Relaxed surfaces of CsRbC2O4 (P21/c)

Miller indices refer to the conventional cell with roughly a = 6.4 Å, b = 10.6 Å, c = 8.4 Å, beta = 98.0°. A slab's termination, or an adsorbate's site, needn't be the most stable one. Unless it was free, the lattice is the bulk crystal's, which may come from another functional.

A (010) slab (8 C, 4 Cs, 16 O and 4 Rb atoms), relaxed in r2SCAN+rVV10:
32
Lattice="6.416 0 0 -1.2315 8.2338 0 0 0 26.042" pbc="T T F"
Cs 0.605 4.173 8.148
O 2.786 2.407 8.731
O 5.853 1.591 9.077
C 3.848 2.898 9.174
O 4.174 4.122 9.183
Rb 3.723 6.951 9.629
O 0.575 6.778 9.724
C 4.834 1.87 9.755
O 4.522 1.331 10.86
C 0.336 6.352 10.887
Rb 1.551 1.313 11.107
O 1.146 4.146 11.334
C 1.342 5.378 11.491
O -0.645 6.687 11.608
O 2.304 5.92 12.102
Cs 4.506 3.935 12.503
Cs 3.891 8.052 13.539
O 2.92 1.803 13.94
O -0.03 2.57 14.434
C 1.958 1.261 14.551
O 1.762 0.029 14.708
Rb 0.935 5.43 14.935
C 0.952 2.235 15.155
O 3.906 5.448 15.182
O 1.191 2.661 16.318
C 4.218 5.987 16.287
Rb 4.339 2.834 16.413
O 4.79 0.005 16.859
C 3.232 7.015 16.868
O 5.238 5.708 16.965
O 2.17 6.523 17.311
Cs 1.221 0.056 17.894

A (001) slab (16 C, 8 Cs, 32 O and 8 Rb atoms), relaxed in r2SCAN+rVV10:
64
Lattice="6.416 0 0 0 10.7245 0 0 0 33.1666" pbc="T T F"
Cs 4.678 2.265 8.125
O 1.21 2.029 8.694
O 4.523 4.765 9.62
C 1.598 1.466 9.751
Rb 1.518 4.677 9.835
O 5.876 6.543 9.881
C 4.836 5.892 10.116
O 2.746 1.573 10.256
O 5.782 0.967 10.482
C 0.571 0.608 10.557
O 2.878 7.137 10.593
C 3.847 6.518 11.106
Rb 3.825 9.795 11.279
O 1.017 10.391 11.255
Cs 4.413 3.15 12.264
O 4.079 6.39 12.342
Cs 0.614 7.575 12.518
O 1.006 4.041 12.561
O 4.018 0.592 13.849
C 1.271 4.13 13.789
Rb 0.929 0.909 13.876
O 5.319 9.503 14.071
C 4.291 10.18 14.328
O 2.299 3.682 14.364
O 2.28 9.009 14.61
C 0.254 4.78 14.731
O 5.645 4.102 15.001
O 0.54 5.911 15.213
Rb 3.605 6.233 15.199
C 3.247 9.53 15.232
Cs 3.83 2.187 16.459
O 3.426 9.533 16.477
O 0.527 1.191 16.689
Cs 0.123 8.538 16.707
C 0.706 1.195 17.934
Rb 0.348 4.491 17.968
O 3.413 4.813 17.954
O 4.724 6.623 18.166
C 3.699 5.944 18.436
O 1.673 1.715 18.557
C 6.078 0.545 18.838
O 1.654 7.042 18.803
O 5.05 1.221 19.096
Rb 3.024 9.816 19.29
O 6.351 10.133 19.317
C 2.682 6.595 19.377
Cs 3.339 3.15 20.648
O 2.947 6.684 20.606
O 6.29 4.334 20.825
Cs 5.956 7.575 20.902
O 2.936 0.334 21.911
Rb 0.128 0.93 21.888
C 0.106 4.207 22.061
O 1.075 3.587 22.574
C 3.382 10.117 22.61
O 4.587 9.758 22.684
O 1.207 9.151 22.91
C 5.533 4.833 23.051
O 4.493 4.181 23.285
Rb 2.435 6.048 23.332
C 2.355 9.259 23.416
O 5.846 5.96 23.546
O 2.743 8.696 24.473
Cs 5.691 8.459 25.042

A (102) slab (32 C, 16 Cs, 64 O and 16 Rb atoms), relaxed in r2SCAN+rVV10:
128
Lattice="10.7245 0 0 0 16.2966 0 0 0 29.0199" pbc="T T F"
O 2.686 6.425 8.639
O 2.676 14.574 8.639
Cs 3.668 3.717 8.751
Cs 1.695 11.865 8.751
O 0.278 0.673 8.893
O 2.489 1.066 8.91
O 5.085 8.822 8.893
O 2.873 9.214 8.91
C 1.474 0.32 8.992
C 3.889 8.468 8.992
O 6.903 3.973 9.169
O 9.184 12.122 9.169
C 3.581 6.982 9.323
C 1.782 15.131 9.323
Rb 0.43 7.785 9.392
Rb 4.933 15.933 9.392
Rb 9.781 2.991 9.923
Rb 6.306 11.14 9.923
O 4.216 6.457 10.282
Cs 7.155 7.073 10.256
O 1.147 14.605 10.282
Cs 8.931 15.221 10.256
C 6.763 3.62 10.363
C 9.324 11.768 10.363
O 7.06 1.259 10.491
O 9.027 9.408 10.491
C 6.253 2.213 10.659
C 9.834 10.362 10.659
O 5.067 2.1 11.086
O 1.748 3.861 11.122
O 10.171 5.66 11.092
O 0.295 10.248 11.086
O 3.614 12.01 11.122
O 5.916 13.808 11.092
O 7.029 4.3 11.393
O 9.058 12.448 11.393
C 0.487 5.765 11.798
C 4.875 13.913 11.798
Cs 2.343 1.041 12.069
C 1.269 4.472 12.11
Cs 3.019 9.189 12.069
C 4.094 12.62 12.11
O 9.906 1.549 12.271
O 0.951 6.842 12.261
O 6.181 9.697 12.271
O 4.411 14.991 12.261
Rb 4.486 4.834 12.636
Rb 0.876 12.982 12.636
O 1.388 4.138 13.323
O 3.974 12.287 13.323
Rb 6.454 0.541 13.372
C 9.725 1.046 13.405
O 6.685 6.839 13.38
Rb 9.632 8.689 13.372
C 6.361 9.194 13.405
O 9.402 14.988 13.38
C 5.879 7.768 13.653
C 10.208 15.916 13.653
Cs 8.711 4.555 13.77
Cs 7.375 12.703 13.77
O 4.726 7.626 14.151
O 0.637 15.774 14.151
O 9.167 1.6 14.394
O 6.92 9.748 14.394
O 3.805 1.326 14.625
O 1.558 9.474 14.625
O 5.999 3.448 14.869
O 10.088 11.596 14.869
Cs 2.013 6.519 15.25
Cs 3.349 14.667 15.25
C 4.846 3.306 15.367
C 0.516 11.454 15.367
C 4.363 1.88 15.615
Rb 1.092 2.385 15.648
O 4.04 4.234 15.64
C 0.999 10.028 15.615
Rb 4.27 10.533 15.648
O 1.322 12.383 15.64
O 9.336 6.935 15.697
O 6.751 15.084 15.697
Rb 6.238 6.24 16.384
Rb 9.848 14.388 16.384
O 4.544 1.377 16.749
O 0.819 9.525 16.749
O 9.774 4.231 16.759
O 6.313 12.38 16.759
C 9.456 6.602 16.91
C 6.631 14.75 16.91
Cs 7.706 1.885 16.951
Cs 8.381 10.033 16.951
C 10.238 5.309 17.222
C 5.849 13.457 17.222
O 3.696 6.774 17.627
O 1.666 14.922 17.627
O 10.429 0.825 17.934
O 0.554 5.414 17.927
O 8.976 7.212 17.898
O 5.658 8.974 17.934
O 4.808 13.562 17.927
O 7.111 15.361 17.898
C 0.891 0.712 18.361
C 4.472 8.861 18.361
O 1.697 1.666 18.529
O 3.665 9.814 18.529
O 6.509 4.617 18.738
C 3.961 7.454 18.657
O 9.578 12.766 18.738
C 1.401 15.602 18.657
Cs 3.569 4.001 18.764
Cs 1.793 12.149 18.764
Rb 0.943 8.083 19.096
Rb 4.419 16.231 19.096
Rb 10.295 3.289 19.628
Rb 5.792 11.437 19.628
C 7.144 4.091 19.697
C 8.943 12.24 19.697
O 3.822 7.101 19.851
O 1.541 15.249 19.851
C 6.836 2.606 20.028
C 9.251 10.754 20.028
O 7.851 1.86 20.109
O 5.64 2.252 20.127
O 8.235 10.008 20.109
O 10.447 10.4 20.127
Cs 7.057 7.357 20.269
Cs 9.03 15.505 20.269
O 8.038 4.648 20.381
O 8.049 12.797 20.381

A (021) slab (24 C, 12 Cs, 48 O and 12 Rb atoms), relaxed in r2SCAN+rVV10:
96
Lattice="6.416 0 0 -2.4631 19.6519 0 0 0 29.8136" pbc="T T F"
O 2.773 17.834 8.292
Rb -0.23 17.869 8.301
Cs 5.243 1.145 8.479
O 0.642 8.972 9.147
Rb 3.562 9.405 9.135
O 1.699 0.779 9.279
C 3.073 17.527 9.483
O 0.959 5.672 9.837
C 0.286 7.993 9.842
O 4.132 16.97 9.866
C 2.022 1.731 10.049
O 3.118 2.338 10.048
Cs 4.406 5.05 9.963
C 1.302 6.856 10.071
O 4.595 11.875 10.265
O -0.826 7.866 10.438
O 2.421 7.218 10.537
O 1.558 12.716 10.454
C 2.064 17.928 10.563
O -0.101 2.65 10.713
O 1.077 17.162 10.733
Cs -0.659 14.576 10.867
C 3.61 11.746 11.032
C 1 2.195 11.112
C 2.6 12.892 11.127
O 2.288 19.007 11.175
O 3.341 10.695 11.694
Rb 0.276 10.545 11.785
O 2.878 13.874 11.87
O 1.362 2.094 12.316
Cs -1.122 18.603 12.296
Rb 4.301 1.8 12.707
Rb 0.962 5.038 12.717
O 4.001 4.839 12.914
Cs 3.873 7.977 13.006
Rb 2.322 16.094 13.448
O -0.187 12.749 13.719
O -0.765 15.919 13.653
O 0.42 7.558 14.039
C 4.297 4.653 14.13
Cs 3.153 11.989 14.439
C 0.011 13.782 14.401
C -1.017 14.911 14.372
O 5.313 4.038 14.545
O 1.638 9.405 14.454
C 0.651 8.643 14.633
O 0.505 19.45 14.634
O 3.506 18.669 14.685
O 4.4 14.782 15.128
C 3.302 5.157 15.18
O 0.984 14.001 15.18
O 5.056 9.761 15.269
C 3.942 0.017 15.412
Cs 0.8 1.811 15.375
O 2.315 4.394 15.36
C 2.507 18.54 15.441
C -0.344 9.146 15.684
O 3.533 6.241 15.775
O 4.14 1.05 16.095
O 2.255 17.532 16.16
Rb -0.832 17.357 16.366
Cs 0.08 5.822 16.808
O -0.048 8.96 16.9
Rb 2.991 8.762 17.096
Rb -0.348 11.999 17.107
O 2.591 11.706 17.497
Cs 2.612 14.848 17.518
O -1.388 19.577 17.944
Rb 3.677 3.255 18.029
O 0.612 3.105 18.119
O -0.798 14.444 18.638
C 1.353 0.908 18.687
C 2.952 11.604 18.702
C 0.343 2.054 18.782
Cs 2.149 18.875 18.947
O 4.054 11.149 19.1
O 0.413 16.289 19.081
O 1.532 6.581 19.277
C -0.574 15.523 19.251
O 2.395 1.083 19.36
O 4.779 5.933 19.375
O 5.774 1.924 19.548
C 2.651 6.943 19.743
O 0.835 11.461 19.765
C 1.931 12.068 19.764
Cs -0.453 8.75 19.85
O 3.774 16.481 19.948
C 3.667 5.806 19.971
O 2.994 8.127 19.976
C -1.584 15.924 20.331
O 2.254 13.02 20.534
Rb 0.391 4.394 20.678
O 3.311 4.827 20.667
Cs -1.29 12.654 21.334
O -1.283 15.617 21.522
Rb 1.72 15.582 21.513

A (111) slab (24 C, 12 Cs, 48 O and 12 Rb atoms), relaxed in r2SCAN+rVV10 with the first 36 atoms held:
96
Lattice="11.2375 0 0 4.3664 11.7096 0 0 0 29.1103" pbc="T T F"
Rb 4.419 6.838 12.309
Cs 12.958 10.147 12.272
Cs 11.378 5.338 12.533
Rb 8.68 8.646 12.496
O 8.4 5.612 12.895
Rb 7.855 2.569 13.004
O 3.285 0.362 13.15
O 6.331 0.065 13.424
O 9.988 0.631 13.925
O 11.087 8.226 14.031
C 8.403 11.588 14.035
C 8.131 5.694 14.124
C 5.439 0.461 14.22
O 11.835 2.969 14.302
Cs 3.576 3.421 14.259
C 6.729 6.225 14.427
O 6.552 7.474 14.357
O 14.133 8.226 14.435
O 5.837 5.371 14.676
C 13.241 7.372 14.683
O 13.418 6.123 14.753
O 8.135 10.628 14.808
C 10.165 1.426 14.89
Cs 5.156 10.176 14.851
C 11.839 7.903 14.986
C 11.567 2.009 15.075
O 8.884 5.371 15.079
O 5.616 1.256 15.186
O 9.273 1.822 15.686
O 1.082 1.525 15.96
Rb 12.115 11.028 16.106
O 11.571 7.985 16.216
Rb 11.29 4.95 16.615
Cs 8.592 8.259 16.577
Cs 7.012 3.45 16.838
Rb 4.313 6.759 16.801
Cs 4.392 6.714 8.307
O 12.659 6.674 8.63
O 4.589 9.534 8.63
Rb 13.413 10.912 8.558
Rb 12.191 3.954 8.794
O 10.5 1.726 9.084
O 7.456 2.562 9.139
O 3.162 2.535 9.733
C 12.595 7.36 9.688
O 11.286 9.361 9.788
C 4.873 9.801 9.827
C 8.258 1.927 9.852
C 9.726 2.345 9.858
Cs 8.035 5.538 9.956
C 11.287 8.116 9.977
Cs 5.071 0.272 10.439
O 5.168 4.882 10.398
O 10.337 7.422 10.428
C 6.209 9.296 10.379
O 13.512 7.469 10.549
O 6.327 8.037 10.5
O 8.007 0.92 10.584
O 4.142 10.436 10.638
O 10.072 3.272 10.656
C 3.364 3.365 10.656
O 7.056 10.158 10.7
C 4.789 3.82 10.963
O 2.461 3.882 11.379
Rb 1.015 1.118 11.604
O 5.433 3.148 11.802
O 14.537 10.449 17.308
Rb 3.351 0.769 17.506
O 6.272 9.715 17.731
C 3.944 9.777 18.148
O 1.676 3.439 18.41
O 7.597 0.968 18.526
O 4.59 3.161 18.473
C 5.369 10.232 18.455
O 9.899 10.325 18.454
O 2.406 5.56 18.61
O 6.458 6.128 18.561
Cs 10.533 1.616 18.671
C 2.523 4.301 18.732
O 9.633 6.175 18.682
O 3.565 8.715 18.712
C 8.683 5.481 19.134
Cs 11.936 8.059 19.154
C 3.86 3.796 19.283
O 8.685 4.236 19.322
C 10.245 11.252 19.252
C 11.712 11.67 19.258
C 7.376 6.237 19.423
O 5.57 11.062 19.377
O 5.104 0.161 20.026
O 12.514 11.035 19.971
Rb 7.779 9.643 20.316
O 4.144 4.063 20.481
O 7.311 6.923 20.481
Rb 6.557 2.685 20.552
Cs 4.341 6.883 20.803
